Relaxed crystal structures

Al3BP4 (P-43m), relaxed in r2SCAN:
{"group": "P-43m", "cell": {"a": 5.257}, "sites": [["B", "1a", 0, 0, 0], ["Al", "3c", 0, 0.5, 0.5], ["P", "4e", 0.2268, 0.2268, 0.2268]]}
